Relaxed structures from a DFT study of CH3CN adsorbed on N/Ti-terminated TiN(100)

They can include metastable forms and reference structures, such as a clean host or a free molecule. Learned potentials proposed many of the starting structures, and made any amorphous part.

A slab (C2H3N49Ti48), relaxed in rev-vdW-DF2 with the first 48 atoms held:
102
Lattice="10.7848 0 0 -4.148 9.9552 0 0 0 25" pbc="T T F"
N 0.01 0 6
Ti 2.084 0.415 6
N 4.158 0.83 6
Ti 6.232 1.244 6
N 8.306 1.659 6
Ti -0.405 2.074 6
N 1.669 2.489 6
Ti 3.743 2.904 6
N 5.817 3.318 6
Ti 7.891 3.733 6
N -0.82 4.148 6
Ti 1.254 4.563 6
N 3.328 4.978 6
Ti 5.402 5.392 6
N 7.476 5.807 6
Ti -1.234 6.222 6
N 0.84 6.637 6
Ti 2.914 7.052 6
N 4.988 7.466 6
Ti 7.062 7.881 6
N -1.649 8.296 6
Ti 0.425 8.711 6
N 2.499 9.126 6
Ti 4.573 9.54 6
Ti 0.01 0 8.115
N 2.084 0.415 8.115
Ti 4.158 0.83 8.115
N 6.232 1.244 8.115
Ti 8.306 1.659 8.115
N -0.405 2.074 8.115
Ti 1.669 2.489 8.115
N 3.743 2.904 8.115
Ti 5.817 3.318 8.115
N 7.891 3.733 8.115
Ti -0.82 4.148 8.115
N 1.254 4.563 8.115
Ti 3.328 4.978 8.115
N 5.402 5.392 8.115
Ti 7.476 5.807 8.115
N -1.234 6.222 8.115
Ti 0.84 6.637 8.115
N 2.914 7.052 8.115
Ti 4.988 7.466 8.115
N 7.062 7.881 8.115
Ti -1.649 8.296 8.115
N 0.425 8.711 8.115
Ti 2.499 9.126 8.115
N 4.573 9.54 8.115
N 0.01 0 10.242
Ti 2.083 0.409 10.22
N 4.158 0.833 10.243
Ti 6.234 1.252 10.219
N 8.305 1.66 10.241
Ti -0.409 2.071 10.22
N 1.67 2.489 10.245
Ti 3.743 2.93 10.234
N 5.815 3.32 10.244
Ti 7.885 3.728 10.219
N -0.816 4.149 10.243
Ti 1.279 4.573 10.234
N 3.328 4.978 10.236
Ti 5.378 5.383 10.234
N 7.473 5.806 10.243
Ti -1.228 6.227 10.219
N 0.842 6.635 10.244
Ti 2.914 7.025 10.234
N 4.987 7.466 10.245
Ti 7.066 7.885 10.22
N -1.648 8.296 10.241
Ti 0.422 8.703 10.219
N 2.499 9.122 10.243
Ti 4.574 9.546 10.22
Ti 0.01 0 12.235
Ti 4.158 0.829 12.233
Ti 8.306 1.659 12.236
Ti 1.667 2.485 12.235
Ti 5.821 3.316 12.237
Ti -0.82 4.148 12.233
Ti 7.477 5.808 12.233
Ti 0.836 6.639 12.238
Ti 4.99 7.47 12.235
Ti -1.649 8.296 12.236
Ti 2.499 9.127 12.233
Ti 3.328 4.977 12.335
N 2.084 0.414 12.39
N 6.232 1.243 12.389
N -0.405 2.074 12.39
N 3.746 2.884 12.377
N 7.893 3.733 12.389
N 1.236 4.558 12.378
N 5.421 5.397 12.377
N -1.236 6.222 12.389
N 2.911 7.071 12.378
N 7.062 7.882 12.39
N 0.425 8.712 12.389
N 4.573 9.541 12.39
N 3.341 4.97 14.518
C 3.367 4.956 15.679
C 3.402 4.935 17.126
H 2.783 4.111 17.51
H 4.434 4.795 17.478
H 3.018 5.883 17.53

A slab (C2H3N49Ti48), relaxed in rev-vdW-DF2 with the first 48 atoms held:
102
Lattice="10.7848 0 0 -4.148 9.9552 0 0 0 25" pbc="T T F"
N 0.01 0 6
Ti 2.084 0.415 6
N 4.158 0.83 6
Ti 6.232 1.244 6
N 8.306 1.659 6
Ti -0.405 2.074 6
N 1.669 2.489 6
Ti 3.743 2.904 6
N 5.817 3.318 6
Ti 7.891 3.733 6
N -0.82 4.148 6
Ti 1.254 4.563 6
N 3.328 4.978 6
Ti 5.402 5.392 6
N 7.476 5.807 6
Ti -1.234 6.222 6
N 0.84 6.637 6
Ti 2.914 7.052 6
N 4.988 7.466 6
Ti 7.062 7.881 6
N -1.649 8.296 6
Ti 0.425 8.711 6
N 2.499 9.126 6
Ti 4.573 9.54 6
Ti 0.01 0 8.115
N 2.084 0.415 8.115
Ti 4.158 0.83 8.115
N 6.232 1.244 8.115
Ti 8.306 1.659 8.115
N -0.405 2.074 8.115
Ti 1.669 2.489 8.115
N 3.743 2.904 8.115
Ti 5.817 3.318 8.115
N 7.891 3.733 8.115
Ti -0.82 4.148 8.115
N 1.254 4.563 8.115
Ti 3.328 4.978 8.115
N 5.402 5.392 8.115
Ti 7.476 5.807 8.115
N -1.234 6.222 8.115
Ti 0.84 6.637 8.115
N 2.914 7.052 8.115
Ti 4.988 7.466 8.115
N 7.062 7.881 8.115
Ti -1.649 8.296 8.115
N 0.425 8.711 8.115
Ti 2.499 9.126 8.115
N 4.573 9.54 8.115
Ti 2.085 0.39 10.216
N 4.157 0.832 10.249
Ti 6.229 1.27 10.218
N 8.302 1.662 10.241
Ti -0.413 2.063 10.22
N 1.667 2.483 10.243
Ti 3.735 2.954 10.236
N 5.802 3.329 10.248
Ti 7.867 3.727 10.218
N -0.824 4.145 10.243
Ti 1.281 4.595 10.219
Ti 5.352 5.38 10.236
N 7.474 5.807 10.249
Ti -1.197 6.233 10.232
Ti 2.894 7.014 10.218
N 4.992 7.471 10.243
Ti 7.085 7.89 10.216
N -1.636 8.287 10.246
Ti 0.429 8.672 10.232
N 2.5 9.131 10.243
Ti 4.58 9.552 10.22
N -4.135 9.954 10.24
N 3.325 4.98 10.262
N 0.845 6.633 10.277
Ti 4.158 0.827 12.232
Ti 8.298 1.665 12.234
Ti 1.67 2.474 12.228
Ti 5.791 3.336 12.248
Ti -0.837 4.135 12.226
Ti 7.479 5.808 12.232
Ti 5.002 7.472 12.228
Ti -1.632 8.284 12.246
Ti 2.504 9.147 12.226
Ti -4.134 9.953 12.234
N 1.197 4.465 12.261
N 2.981 7.142 12.26
N 2.092 0.409 12.387
N 6.22 1.252 12.388
N -0.414 2.064 12.378
N 3.728 2.9 12.378
N 7.879 3.741 12.388
N 5.4 5.408 12.378
N -1.233 6.21 12.388
Ti 0.901 6.596 12.442
N 7.07 7.876 12.387
N 0.436 8.714 12.388
N 4.579 9.553 12.378
Ti 3.22 5.05 12.544
N 1.844 5.969 14.175
C 2.802 5.334 14.655
C 3.187 5.088 16.078
H 3.231 4.005 16.27
H 4.199 5.48 16.262
H 2.479 5.556 16.78
